Relaxed structures: R-3m MgCN2(01-12) on Fm-3m NaF(100)

2 cells of MgCN2(01-12) on 3 of NaF(100), with [2-1-10] along [011]; the film is strained by −0.9% and −4.8% in the plane and +5.1% along its normal. The learned potential PET-MAD placed the film on the substrate, for up to three pairs of terminations. DFT then relaxed up to 6 Å on each side of the interface, with the rest of the substrate held and the rest of the film rigid, and the same atoms of each slab alone.

The interface (14 C, 24 F, 14 Mg, 28 N and 24 Na atoms), relaxed in r2SCAN+rVV10:
104
Lattice="3.2144 0 0 0 9.6432 0 0 0 50.4" pbc="T T F"
Na 1.608 1.605 7.405
F 0.002 3.213 7.369
Na 1.608 4.819 7.405
F 0.002 6.427 7.369
Na 1.608 8.033 7.405
F 0.002 9.641 7.369
Na 0.006 0.003 9.679
F 1.615 1.611 9.685
Na 0.006 3.217 9.679
F 1.615 4.825 9.685
Na 0.006 6.432 9.679
F 1.615 8.04 9.685
F 0 0 11.973
Na 1.607 1.607 11.973
F 0 3.214 11.973
Na 1.607 4.822 11.973
F 0 6.429 11.973
Na 1.607 8.036 11.973
Na 0 0 14.246
F 1.607 1.607 14.246
Na 0 3.214 14.246
F 1.607 4.822 14.246
Na 0 6.429 14.246
F 1.607 8.036 14.246
F 0 0 16.519
Na 1.607 1.607 16.519
F 0 3.214 16.519
Na 1.607 4.822 16.519
F 0 6.429 16.519
Na 1.607 8.036 16.519
Na 0 0.001 18.834
F 1.607 1.599 18.827
Na 0 3.206 18.807
F 1.607 4.81 18.775
Na 0 6.44 18.791
F 1.607 8.059 18.817
Na 1.607 4.82 21.02
F 0 6.445 21.022
Na 1.607 1.628 21.117
F 0 3.161 21.118
Na 1.607 8.019 21.133
F 0 0.048 21.209
F 1.607 4.829 23.155
Na 0 6.348 23.347
F 1.607 7.955 23.393
Na 0 3.368 23.523
Na 0 9.56 23.5
F 1.607 1.764 24.027
N 0.001 4.997 25.68
N 0 0.086 25.788
Mg 1.607 1.411 26.1
C 0 3.896 26.205
C 0 8.638 26.301
Mg 1.608 6.175 26.411
N 0 2.772 26.704
N 0.001 7.519 26.815
N 1.607 0.894 28.324
N 1.608 5.711 28.432
Mg 0 2.202 28.891
C 1.607 9.483 28.937
C 1.608 4.625 28.987
Mg 0 7.077 28.971
N 1.607 3.539 29.538
N 1.608 8.418 29.544
N 0 1.636 31.018
N 0 6.457 31.018
C 0.001 0.599 31.649
Mg 1.608 3.009 31.646
C 0.001 5.42 31.649
Mg 1.608 7.831 31.646
N 0.001 4.382 32.278
N 0.001 9.204 32.278
N 1.607 2.624 33.76
N 1.607 7.446 33.76
C 1.608 1.587 34.391
Mg 0 3.998 34.389
C 1.608 6.409 34.391
Mg 0 8.819 34.389
N 1.608 0.549 35.02
N 1.608 5.371 35.02
N 0 3.613 36.503
N 0 8.434 36.503
Mg 1.608 0.165 37.131
C 0.001 2.576 37.133
Mg 1.608 4.986 37.131
C 0.001 7.397 37.133
N 0.001 1.538 37.763
N 0.001 6.359 37.763
N 1.607 4.406 39.22
N 1.607 9.227 39.22
Mg 0 0.919 39.849
C 1.607 3.333 39.797
Mg 0 5.74 39.849
C 1.607 8.154 39.797
N 1.608 2.266 40.38
N 1.608 7.088 40.38
N 0.001 0.426 42.022
N 0.001 5.248 42.022
Mg 1.609 1.815 42.448
Mg 1.609 6.637 42.448
C 0.002 4.132 42.553
C 0.002 8.953 42.553
N 0.003 3.037 43.063
N 0.003 7.858 43.063

The strained slab of R-3m MgCN2(01-12) alone (14 C, 14 Mg and 28 N atoms), relaxed in r2SCAN+rVV10:
56
Lattice="3.2144 0 0 0 9.6432 0 0 0 30.72" pbc="T T F"
N 0.001 0.109 6.663
N 0.001 4.931 6.663
C 0.001 3.833 7.178
C 0.001 8.654 7.178
Mg 1.608 1.324 7.3
Mg 1.608 6.146 7.3
N 0.001 2.714 7.708
N 0.001 7.536 7.708
N 1.608 0.885 9.363
N 1.608 5.707 9.363
Mg 0 2.23 9.895
C 1.608 4.633 9.941
Mg 0 7.051 9.895
C 1.607 9.455 9.941
N 1.607 3.558 10.518
N 1.607 8.379 10.518
N 0 1.618 11.986
N 0 6.44 11.986
C 0.001 0.581 12.617
Mg 1.607 2.992 12.614
C 0.001 5.403 12.617
Mg 1.607 7.813 12.614
N 0.001 4.365 13.246
N 0.001 9.186 13.246
N 1.607 2.607 14.728
N 1.607 7.428 14.728
C 1.608 1.57 15.359
Mg 0 3.98 15.357
C 1.608 6.391 15.359
Mg 0 8.802 15.357
N 1.608 0.531 15.988
N 1.608 5.353 15.988
N 0 3.595 17.471
N 0 8.417 17.471
Mg 1.607 0.147 18.099
C 0.001 2.558 18.102
Mg 1.607 4.969 18.099
C 0.001 7.38 18.102
N 0.001 1.52 18.731
N 0.001 6.342 18.731
N 1.607 4.388 20.188
N 1.607 9.21 20.188
Mg 3.214 0.901 20.817
C 1.607 3.315 20.765
Mg 3.214 5.723 20.817
C 1.607 8.137 20.765
N 1.608 2.248 21.348
N 1.608 7.07 21.348
N 0 0.409 22.99
N 0 5.23 22.99
Mg 1.609 1.798 23.417
Mg 1.609 6.619 23.417
C 0.002 4.114 23.521
C 0.002 8.936 23.521
N 0.003 3.019 24.031
N 0.003 7.84 24.031
